Relaxed structures from a DFT study of an O vacancy near the interface of SiO2 on Si(001) (model 2)

They can include metastable forms and reference structures, such as a clean host or a free molecule. Learned potentials proposed many of the starting structures, and made any amorphous part.

A periodic cell (H6O83Si167, charge -1, net moment 1 μB), relaxed in r2SCAN:
256
Lattice="12.1738 0 0 0 12.1738 0 0.0833 -0.0539 29.9199" pbc="T T T"
H 12.106 8.177 0.055
Si 9.059 6.946 0.215
Si 7.022 10.747 0.549
Si 4.094 5.245 0.676
O 7.847 7.94 0.658
Si 0.931 0.41 0.817
O 8.584 5.573 0.928
H 3.516 1.236 1.115
Si 10.051 3.013 1.091
O 3.845 6.797 1.06
Si 11.154 7.754 1.097
O 2.04 11.422 1.139
Si 4.903 1.759 1.226
Si 0.013 4.097 1.229
Si 10.906 11.645 1.258
Si 7.311 8.841 1.946
O 2.979 9.103 1.881
Si 6.139 0.054 2.222
Si 8.726 4.592 2.238
Si 1.13 2.334 2.3
Si 4.73 3.76 2.376
Si 3.531 7.654 2.419
Si 9.915 1.154 2.479
Si 12.048 6.07 2.47
Si 10.986 9.658 2.466
Si 2.506 10.567 2.457
Si 6.732 4.278 3.538
Si 5.581 8.005 3.506
Si 7.925 0.667 3.638
Si 9.023 9.193 3.623
Si 4.343 11.502 3.62
Si 2.951 3.006 3.687
Si 1.789 6.681 3.712
Si 10.262 5.465 3.823
Si 0.628 10.227 3.83
Si 11.639 1.816 3.877
Si 6.118 6.132 4.896
Si 3.671 1.168 4.983
Si 7.302 2.484 4.99
Si 9.636 7.356 5.048
Si 4.931 9.717 5.017
Si 8.486 10.999 5.019
Si 2.385 4.842 5.057
Si 0.041 12.111 5.136
Si 10.961 3.662 5.16
Si 1.212 8.438 5.175
Si 4.282 5.489 6.314
Si 1.886 0.57 6.426
Si 5.482 1.837 6.355
Si 9.103 3.041 6.431
Si 7.849 6.711 6.405
Si 11.493 7.896 6.445
Si 3.094 9.105 6.408
Si 6.696 10.368 6.405
Si 10.327 11.547 6.412
Si 0.607 4.276 6.491
Si 6.088 0.018 7.744
Si 4.872 3.667 7.722
Si 3.669 7.281 7.749
Si 9.729 1.203 7.771
Si 1.241 2.404 7.778
Si 8.493 4.882 7.768
Si 12.136 6.098 7.824
Si 7.273 8.543 7.771
Si 10.931 9.738 7.791
Si 2.474 10.928 7.784
Si 7.91 0.59 9.119
Si 11.575 1.787 9.128
Si 3.06 3.045 9.121
Si 6.677 4.26 9.129
Si 1.827 6.728 9.127
Si 5.454 7.934 9.131
Si 9.1 9.135 9.136
Si 0.611 10.347 9.125
Si 4.286 11.583 9.13
Si 10.31 5.473 9.16
Si 3.653 1.212 10.505
Si 7.27 2.396 10.467
Si 10.935 3.613 10.47
Si 2.439 4.885 10.456
Si 6.086 6.116 10.471
Si 9.719 7.33 10.498
Si 1.217 8.549 10.516
Si 4.871 9.77 10.499
Si 8.522 10.963 10.509
Si 12.183 12.144 10.528
Si 9.101 2.968 11.807
Si 0.598 4.269 11.787
Si 4.267 5.5 11.817
Si 7.895 6.745 11.85
Si 1.845 0.574 11.896
Si 5.466 1.808 11.88
Si 11.537 7.959 11.864
Si 3.04 9.203 11.869
Si 6.692 10.383 11.863
Si 10.355 11.523 11.898
Si 1.241 2.464 13.141
Si 8.472 4.828 13.073
Si 12.117 6.087 13.13
Si 3.687 7.353 13.14
Si 9.7 1.167 13.229
Si 4.885 3.685 13.19
Si 7.358 8.611 13.237
Si 10.978 9.733 13.347
Si 6.016 12.143 13.28
Si 2.415 10.945 13.364
Si 10.245 5.421 14.425
Si 1.797 6.771 14.378
Si 11.591 1.848 14.463
Si 3.059 3.081 14.511
Si 6.73 4.275 14.537
Si 5.517 7.967 14.511
Si 7.854 0.535 14.611
Si 9.151 9.15 14.733
Si 0.593 10.344 14.805
Si 4.244 11.518 14.766
Si 2.482 5.016 15.71
Si 10.958 3.659 15.804
Si 6.358 6.213 15.815
Si 7.378 2.453 15.878
Si 9.424 7.07 15.873
Si 12.146 0.179 16.002
Si 3.638 1.318 15.961
Si 1.142 8.327 16.031
Si 4.854 9.577 16.113
Si 8.488 10.987 16.148
O 7.877 6.648 16.447
Si 0.465 4.798 16.974
Si 4.222 6.052 17
Si 11.568 6.992 17.099
Si 10.098 0.281 17.217
Si 5.528 1.99 17.212
Si 9.351 2.6 17.186
Si 1.724 1.115 17.317
Si 3.22 8.226 17.298
Si 6.746 9.963 17.529
O 5.234 3.311 18.115
O 5.986 0.85 18.276
H 2.084 0.122 18.359
Si 1.349 3.238 18.47
O 9.16 3.33 18.672
Si 4.238 4.454 18.679
O 11.39 7.445 18.675
O 10.471 9.946 18.769
O 3.017 8.523 18.915
O 2.799 3.771 19.014
Si 5.982 11.588 19.003
Si 7.322 8.414 19.336
Si 10.619 11.496 19.255
O 8.895 7.947 19.39
Si 10.424 8.481 19.442
O 6.343 7.103 19.489
O 4.49 11.326 19.597
O 0.442 2.994 19.794
O 12.127 11.74 19.833
O 4.877 4.96 20.079
Si 8.932 3.098 20.257
O 6.973 11.63 20.288
O 8.019 1.793 20.48
Si 2.982 8.318 20.52
O 9.605 11.805 20.494
Si 5.438 6.365 20.634
H 7.081 9.191 20.572
O 2.367 0.04 20.847
O 11.068 8.671 20.91
Si 8.185 0.26 20.97
O 10.327 2.794 21.007
O 8.235 4.373 20.979
O 4.161 7.303 21.001
O 1.507 7.838 20.987
Si 3.67 11.256 20.982
Si 11.918 2.755 21.216
O 3.228 9.732 21.248
Si 0.785 12.117 21.174
Si 0.062 7.893 21.718
O 0.229 1.327 21.786
O 11.702 6.372 21.819
O 6.358 5.963 21.916
O 4.597 11.701 22.223
O 0.122 3.856 22.318
Si 7.345 4.727 22.296
O 0.636 10.974 22.281
H 8.104 0.156 22.429
O 6.559 3.374 22.741
Si 12.005 5.292 22.967
O 0.123 8.623 23.173
Si 12.218 10.2 23.549
O 8.252 5.163 23.573
O 1.149 5.799 23.732
Si 4.604 -0.015 23.767
O 4.951 1.555 23.778
O 10.704 10.732 23.782
O 10.811 5.299 24.039
Si 6.108 2.616 24.101
O 3.14 11.88 24.399
Si 9.425 4.762 24.621
O 5.71 11.383 24.637
O 9.569 3.15 24.738
O 7.34 1.831 24.817
O 8.205 10.621 24.771
O 0.954 10.487 24.865
O 3.244 5.199 25.003
O 5.612 6.339 24.961
O 6.319 8.865 24.958
Si 9.725 11.075 25.024
O 5.503 3.729 25.093
O 9.668 0.516 25.238
Si 1.662 5.4 25.195
Si 8.839 1.895 25.444
Si 6.728 10.376 25.357
Si 4.748 5.081 25.502
Si 2.379 10.963 25.483
O 0.978 3.976 25.609
Si 6.042 7.589 25.89
O 3.297 9.691 25.882
O 9.181 5.437 26.075
O 1.306 6.616 26.209
O 10.307 10.155 26.218
O 2.915 2.463 26.566
O 7.373 7.236 26.735
O 0.452 1.553 26.812
Si 1.375 2.91 26.773
O 4.846 7.897 26.932
O 2.149 11.754 26.871
O 8.758 2.219 27.022
O 6.678 10.526 26.986
O 4.724 5.15 27.118
H 3.619 2.641 27.199
Si 8.27 6.011 27.285
Si 3.726 8.993 27.29
O 12.021 8.496 27.492
Si 1.095 7.427 27.6
Si 11.126 9.866 27.57
Si 0.902 0.227 27.666
O 7.295 4.802 27.771
O 12.004 11.205 27.834
O 2.425 8.297 27.948
O 5.42 2.91 28.087
O 1.127 3.692 28.148
Si 5.759 4.502 28.163
O 5.509 0.291 28.259
O 4.417 10.056 28.31
Si 5.838 10.864 28.364
O 9.274 0.145 28.494
Si 8.87 1.715 28.54
O 9.151 6.58 28.523
O 0.912 6.274 28.738
O 10.002 9.783 28.758
Si 5.857 1.668 29.051
O 1.272 0.736 29.16
O 7.451 1.822 29.299
Si 1.3 4.782 29.309
O 9.876 2.645 29.394
O 5.478 5.128 29.614
Si 9.388 11.089 29.589
O 2.875 4.717 29.746

A periodic cell (H6O83Si167), relaxed in r2SCAN:
256
Lattice="12.1738 0 0 0 12.1738 0 0.0833 -0.0539 29.9199" pbc="T T T"
H 12.118 8.185 0.06
Si 9.062 6.952 0.21
Si 7.021 10.749 0.544
Si 4.096 5.249 0.672
O 7.846 7.938 0.663
Si 0.929 0.41 0.814
O 8.596 5.58 0.932
H 3.517 1.233 1.128
Si 10.05 3.012 1.093
O 3.85 6.8 1.061
Si 11.157 7.759 1.093
O 2.038 11.425 1.143
Si 4.903 1.761 1.226
Si 0.013 4.099 1.224
Si 10.903 11.647 1.259
Si 7.309 8.844 1.942
O 2.977 9.104 1.889
Si 6.14 0.055 2.217
Si 8.725 4.595 2.236
Si 1.125 2.337 2.298
Si 4.729 3.762 2.374
Si 3.53 7.653 2.418
Si 9.913 1.153 2.483
Si 12.046 6.072 2.466
Si 10.985 9.659 2.467
Si 2.505 10.569 2.457
Si 6.73 4.279 3.539
Si 5.578 8.004 3.508
Si 7.922 0.667 3.638
Si 9.023 9.194 3.623
Si 4.345 11.501 3.618
Si 2.947 3.01 3.683
Si 1.785 6.682 3.709
Si 10.265 5.464 3.825
Si 0.627 10.229 3.83
Si 11.639 1.817 3.877
Si 6.12 6.133 4.901
Si 3.669 1.169 4.979
Si 7.301 2.484 4.993
Si 9.63 7.357 5.048
Si 4.929 9.719 5.018
Si 8.483 11 5.021
Si 2.382 4.844 5.055
Si 0.04 12.112 5.134
Si 10.964 3.661 5.16
Si 1.211 8.438 5.172
Si 4.28 5.487 6.313
Si 1.886 0.57 6.423
Si 5.479 1.837 6.353
Si 9.104 3.042 6.43
Si 7.847 6.713 6.41
Si 11.49 7.897 6.438
Si 3.092 9.104 6.406
Si 6.694 10.367 6.407
Si 10.325 11.548 6.409
Si 0.608 4.277 6.49
Si 6.086 0.018 7.742
Si 4.872 3.666 7.719
Si 3.67 7.283 7.747
Si 9.729 1.202 7.769
Si 1.241 2.405 7.776
Si 8.491 4.882 7.768
Si 12.133 6.098 7.821
Si 7.272 8.543 7.774
Si 10.928 9.739 7.789
Si 2.475 10.929 7.782
Si 7.909 0.591 9.117
Si 11.576 1.787 9.125
Si 3.059 3.044 9.121
Si 6.677 4.259 9.127
Si 1.824 6.727 9.123
Si 5.453 7.932 9.133
Si 9.098 9.135 9.136
Si 0.611 10.345 9.122
Si 4.285 11.583 9.129
Si 10.309 5.473 9.158
Si 3.654 1.211 10.504
Si 7.269 2.397 10.468
Si 10.935 3.611 10.466
Si 2.437 4.886 10.454
Si 6.087 6.115 10.471
Si 9.717 7.33 10.496
Si 1.219 8.547 10.511
Si 4.868 9.77 10.501
Si 8.521 10.962 10.508
Si 12.184 12.144 10.524
Si 9.102 2.966 11.805
Si 0.597 4.266 11.784
Si 4.266 5.5 11.815
Si 7.894 6.745 11.848
Si 1.846 0.574 11.892
Si 5.466 1.807 11.881
Si 11.537 7.955 11.859
Si 3.038 9.203 11.87
Si 6.691 10.383 11.862
Si 10.357 11.522 11.896
Si 1.241 2.463 13.141
Si 8.472 4.827 13.069
Si 12.121 6.085 13.127
Si 3.688 7.354 13.14
Si 9.703 1.166 13.227
Si 4.884 3.682 13.186
Si 7.357 8.609 13.234
Si 10.979 9.732 13.344
Si 6.017 12.144 13.28
Si 2.416 10.944 13.368
Si 10.248 5.418 14.421
Si 1.799 6.769 14.375
Si 11.594 1.843 14.463
Si 3.06 3.078 14.511
Si 6.734 4.268 14.532
Si 5.518 7.97 14.513
Si 7.857 0.533 14.609
Si 9.146 9.156 14.73
Si 0.593 10.344 14.805
Si 4.245 11.519 14.768
Si 2.49 5.017 15.707
Si 10.971 3.659 15.8
Si 6.362 6.208 15.809
Si 7.385 2.451 15.88
Si 9.424 7.075 15.866
Si 12.148 0.178 16.006
Si 3.639 1.318 15.963
Si 1.139 8.323 16.024
Si 4.85 9.577 16.117
Si 8.485 10.988 16.151
O 7.883 6.639 16.434
Si 0.481 4.795 16.978
Si 4.223 6.051 17.007
Si 11.569 6.99 17.109
Si 10.101 0.278 17.22
Si 5.534 1.988 17.214
Si 9.36 2.604 17.19
Si 1.726 1.109 17.322
Si 3.213 8.226 17.307
Si 6.745 9.962 17.535
O 5.243 3.317 18.104
O 5.984 0.845 18.273
H 2.088 0.11 18.357
Si 1.354 3.229 18.481
O 9.168 3.339 18.669
Si 4.243 4.449 18.684
O 11.393 7.445 18.679
O 10.469 9.944 18.768
O 3.013 8.52 18.918
O 2.808 3.759 19.013
Si 5.979 11.587 19.01
Si 7.325 8.409 19.341
Si 10.617 11.492 19.262
O 8.897 7.939 19.379
Si 10.423 8.48 19.447
O 6.338 7.105 19.488
O 4.487 11.322 19.596
O 0.441 2.996 19.796
O 12.125 11.741 19.831
O 4.882 4.957 20.08
Si 8.933 3.1 20.256
O 6.97 11.63 20.292
O 8.017 1.793 20.459
Si 2.978 8.316 20.528
O 9.599 11.803 20.493
Si 5.438 6.364 20.638
H 7.093 9.192 20.574
O 2.364 0.036 20.842
O 11.064 8.67 20.914
Si 8.182 0.266 20.97
O 10.326 2.784 21.002
O 8.236 4.373 20.977
O 4.157 7.297 21
O 1.502 7.84 20.987
Si 3.669 11.255 20.985
Si 11.915 2.752 21.221
Si 0.783 12.114 21.176
O 3.232 9.729 21.251
Si 12.233 7.892 21.724
O 0.23 1.325 21.786
O 11.7 6.371 21.819
O 6.362 5.964 21.915
O 4.596 11.705 22.223
O 0.116 3.855 22.319
Si 7.349 4.727 22.298
O 0.633 10.968 22.278
H 8.104 0.175 22.429
O 6.562 3.375 22.741
Si 12.005 5.292 22.97
O 0.119 8.622 23.177
O 8.257 5.166 23.571
Si 12.215 10.2 23.552
O 1.152 5.797 23.728
Si 4.602 -0.011 23.768
O 4.951 1.558 23.777
O 10.702 10.734 23.785
O 10.815 5.302 24.044
Si 6.109 2.618 24.101
O 3.138 11.883 24.398
Si 9.428 4.764 24.623
O 5.707 11.386 24.639
O 9.57 3.152 24.741
O 7.34 1.832 24.818
O 8.204 10.627 24.773
O 0.953 10.488 24.866
O 3.244 5.199 25.007
O 5.613 6.341 24.96
O 6.319 8.868 24.96
Si 9.725 11.079 25.026
O 5.505 3.731 25.095
O 9.67 0.519 25.244
Si 1.662 5.399 25.194
Si 8.838 1.897 25.445
Si 6.727 10.379 25.356
Si 4.75 5.083 25.501
Si 2.379 10.964 25.483
O 0.977 3.976 25.609
Si 6.042 7.591 25.89
O 3.298 9.693 25.882
O 9.182 5.44 26.076
O 1.302 6.614 26.208
O 10.305 10.159 26.221
O 2.913 2.453 26.562
O 7.371 7.239 26.739
O 0.449 1.554 26.815
Si 1.376 2.908 26.769
O 4.845 7.897 26.933
O 2.147 11.753 26.872
O 8.754 2.221 27.024
O 6.676 10.53 26.988
O 4.727 5.152 27.118
H 3.622 2.644 27.186
Si 8.271 6.014 27.284
Si 3.724 8.992 27.288
O 12.018 8.495 27.496
Si 1.094 7.427 27.596
Si 11.126 9.866 27.57
Si 0.9 0.226 27.665
O 7.3 4.804 27.778
O 12.003 11.204 27.844
O 2.422 8.296 27.947
O 5.423 2.912 28.088
O 1.135 3.689 28.148
Si 5.763 4.504 28.161
O 5.5 0.29 28.267
O 4.414 10.052 28.314
Si 5.83 10.863 28.36
O 9.279 0.149 28.497
Si 8.867 1.716 28.539
O 9.152 6.584 28.523
O 0.911 6.275 28.739
O 10.002 9.783 28.762
Si 5.856 1.668 29.048
O 1.27 0.737 29.162
O 7.45 1.813 29.305
Si 1.301 4.783 29.303
O 9.867 2.648 29.401
O 5.48 5.127 29.616
Si 9.388 11.09 29.584
O 2.873 4.717 29.757

A periodic cell (H6O83Si167), relaxed in HSE06:
256
Lattice="12.1738 0 0 0 12.1738 0 0.0833 -0.0539 29.9199" pbc="T T T"
H 12.09 8.168 0.074
Si 9.041 6.944 0.233
Si 7.026 10.746 0.558
Si 4.096 5.255 0.69
O 7.83 7.927 0.694
Si 0.929 0.409 0.835
O 8.591 5.573 0.959
Si 10.043 3.012 1.115
O 3.879 6.803 1.093
Si 11.137 7.753 1.114
H 3.519 1.229 1.18
Si 12.176 4.101 1.244
O 2.041 11.433 1.172
Si 4.907 1.756 1.252
Si 10.908 11.643 1.286
O 2.98 9.106 1.91
Si 7.305 8.847 1.964
Si 6.149 0.052 2.232
Si 1.123 2.341 2.308
Si 8.727 4.595 2.262
Si 4.736 3.763 2.386
Si 3.536 7.659 2.438
Si 9.918 1.152 2.502
Si 12.038 6.073 2.486
Si 10.985 9.654 2.487
Si 2.509 10.569 2.476
Si 5.58 8.014 3.529
Si 6.731 4.279 3.557
Si 9.022 9.197 3.638
Si 4.351 11.502 3.629
Si 7.926 0.667 3.653
Si 2.95 3.012 3.688
Si 1.784 6.685 3.718
Si 10.264 5.466 3.845
Si 0.629 10.227 3.844
Si 11.643 1.821 3.888
Si 6.123 6.136 4.911
Si 3.673 1.172 4.982
Si 7.303 2.484 5.004
Si 4.932 9.725 5.034
Si 8.486 11.003 5.033
Si 2.384 4.845 5.058
Si 9.629 7.361 5.06
Si 0.042 12.114 5.14
Si 10.967 3.662 5.171
Si 1.214 8.437 5.182
Si 4.282 5.489 6.314
Si 1.89 0.573 6.423
Si 5.48 1.839 6.357
Si 9.107 3.043 6.436
Si 7.848 6.716 6.417
Si 11.491 7.9 6.444
Si 3.094 9.107 6.412
Si 6.698 10.372 6.416
Si 10.329 11.55 6.414
Si 0.612 4.281 6.495
Si 6.089 0.023 7.744
Si 4.875 3.669 7.718
Si 3.673 7.284 7.746
Si 9.733 1.204 7.769
Si 1.246 2.408 7.774
Si 8.494 4.884 7.769
Si 12.136 6.101 7.822
Si 7.274 8.546 7.777
Si 10.931 9.741 7.79
Si 2.477 10.933 7.782
Si 7.913 0.594 9.113
Si 11.581 1.789 9.119
Si 3.062 3.047 9.116
Si 6.679 4.262 9.123
Si 1.827 6.731 9.119
Si 5.455 7.935 9.13
Si 9.101 9.138 9.134
Si 0.614 10.348 9.119
Si 4.287 11.588 9.125
Si 10.312 5.476 9.155
Si 2.441 4.89 10.446
Si 3.657 1.215 10.497
Si 7.272 2.398 10.459
Si 10.939 3.613 10.456
Si 6.091 6.118 10.463
Si 9.721 7.333 10.49
Si 1.222 8.551 10.505
Si 4.87 9.775 10.491
Si 8.524 10.967 10.501
Si 12.188 12.148 10.516
Si 9.106 2.966 11.79
Si 0.6 4.27 11.77
Si 4.27 5.503 11.803
Si 7.897 6.748 11.838
Si 11.54 7.96 11.849
Si 6.693 10.389 11.848
Si 1.849 0.577 11.88
Si 5.471 1.809 11.869
Si 3.042 9.209 11.858
Si 10.361 11.525 11.884
Si 8.476 4.826 13.048
Si 1.243 2.468 13.123
Si 12.124 6.087 13.111
Si 3.693 7.36 13.121
Si 9.706 1.168 13.212
Si 4.89 3.686 13.168
Si 7.361 8.617 13.213
Si 10.985 9.738 13.329
Si 6.018 12.147 13.266
Si 2.42 10.949 13.352
Si 11.597 1.848 14.442
Si 10.251 5.413 14.398
Si 1.804 6.775 14.35
Si 3.063 3.082 14.486
Si 6.742 4.266 14.511
Si 5.523 7.979 14.491
Si 7.862 0.533 14.589
Si 9.148 9.161 14.705
Si 0.6 10.351 14.788
Si 4.246 11.523 14.751
Si 2.498 5.025 15.674
Si 10.973 3.658 15.781
Si 6.373 6.214 15.773
Si 9.428 7.077 15.827
Si 3.637 1.326 15.939
Si 7.388 2.447 15.858
Si 12.156 0.188 15.981
Si 1.146 8.326 15.998
Si 4.854 9.581 16.097
Si 8.488 10.99 16.128
O 7.891 6.645 16.397
Si 0.485 4.811 16.935
Si 4.234 6.062 16.961
Si 11.572 6.997 17.067
Si 10.109 0.275 17.187
Si 5.531 1.995 17.188
Si 9.361 2.598 17.167
Si 1.723 1.14 17.299
Si 3.218 8.224 17.277
Si 6.745 9.978 17.515
O 5.248 3.336 18.055
H 2.084 0.15 18.341
O 5.963 0.858 18.258
Si 1.364 3.269 18.451
O 9.157 3.319 18.649
Si 4.26 4.469 18.642
O 11.384 7.44 18.636
O 10.513 9.948 18.741
O 3.013 8.491 18.891
O 2.822 3.792 18.966
Si 5.977 11.602 18.993
Si 10.633 11.496 19.232
Si 7.335 8.436 19.326
O 8.906 7.975 19.354
Si 10.44 8.486 19.416
O 6.353 7.132 19.483
O 4.497 11.324 19.593
O 0.468 3.07 19.781
O 12.13 11.773 19.812
O 4.903 4.975 20.034
Si 8.947 3.098 20.241
O 6.977 11.645 20.264
O 8.046 1.79 20.474
Si 2.983 8.301 20.501
O 9.603 11.791 20.451
Si 5.454 6.372 20.616
H 7.109 9.225 20.554
O 2.37 0.025 20.825
O 11.083 8.662 20.88
Si 8.198 0.255 20.951
O 10.354 2.804 20.961
O 8.25 4.365 20.969
O 4.167 7.294 20.98
O 1.511 7.825 20.969
Si 3.67 11.244 20.973
Si 0.79 -0.033 21.155
Si 11.939 2.794 21.194
O 3.228 9.718 21.214
O 0.271 1.37 21.744
Si 0.071 7.9 21.708
O 11.701 6.39 21.839
O 6.372 5.956 21.89
O 4.581 11.676 22.226
O 0.109 3.879 22.317
Si 7.358 4.723 22.284
O 0.605 11.019 22.272
H 8.127 0.131 22.407
O 6.568 3.377 22.731
Si 11.996 5.306 22.983
O 0.136 8.657 23.144
Si 12.218 10.225 23.54
O 8.258 5.158 23.562
O 4.974 1.542 23.749
Si 4.614 -0.023 23.763
O 1.137 5.801 23.754
O 10.703 10.735 23.801
Si 6.106 2.622 24.087
O 10.803 5.307 24.052
O 3.161 11.891 24.42
Si 9.416 4.773 24.631
O 5.724 11.375 24.625
O 7.337 1.86 24.828
O 9.565 3.166 24.772
O 0.968 10.507 24.844
O 8.21 10.612 24.798
O 3.227 5.218 25.028
O 5.602 6.34 24.965
O 6.321 8.862 24.978
Si 9.725 11.083 25.039
O 5.468 3.73 25.06
O 9.652 0.524 25.237
Si 1.647 5.409 25.218
Si 6.728 10.373 25.367
Si 8.832 1.904 25.458
Si 4.736 5.082 25.497
Si 2.378 10.979 25.488
O 0.968 3.988 25.643
Si 6.026 7.585 25.9
O 3.282 9.706 25.906
O 9.157 5.457 26.078
O 1.281 6.623 26.227
O 10.314 10.181 26.24
O 2.897 2.454 26.578
Si 1.368 2.917 26.797
O 7.342 7.229 26.764
O 0.436 1.57 26.855
O 4.821 7.893 26.927
O 2.127 11.771 26.87
O 8.753 2.204 27.041
O 6.66 10.539 26.994
O 4.733 5.134 27.112
H 3.607 2.633 27.199
Si 8.251 6.011 27.299
Si 3.713 8.992 27.3
O 12.014 8.507 27.518
Si 1.083 7.434 27.614
Si 11.125 9.878 27.59
Si 0.894 0.235 27.686
O 7.291 4.793 27.788
O 12.004 11.211 27.869
O 2.414 8.297 27.959
O 5.408 2.903 28.109
O 1.149 3.7 28.177
Si 5.755 4.492 28.166
O 5.48 0.279 28.296
O 4.418 10.035 28.331
Si 5.825 10.858 28.374
O 9.285 0.157 28.536
O 9.124 6.578 28.546
Si 8.858 1.716 28.56
O 0.9 6.284 28.756
O 10.003 9.794 28.779
Si 5.842 1.659 29.066
O 1.272 0.729 29.184
O 7.434 1.801 29.31
Si 1.291 4.798 29.328
O 9.841 2.658 29.428
O 5.461 5.121 29.613
Si 9.393 11.093 29.611
O 2.852 4.743 29.806
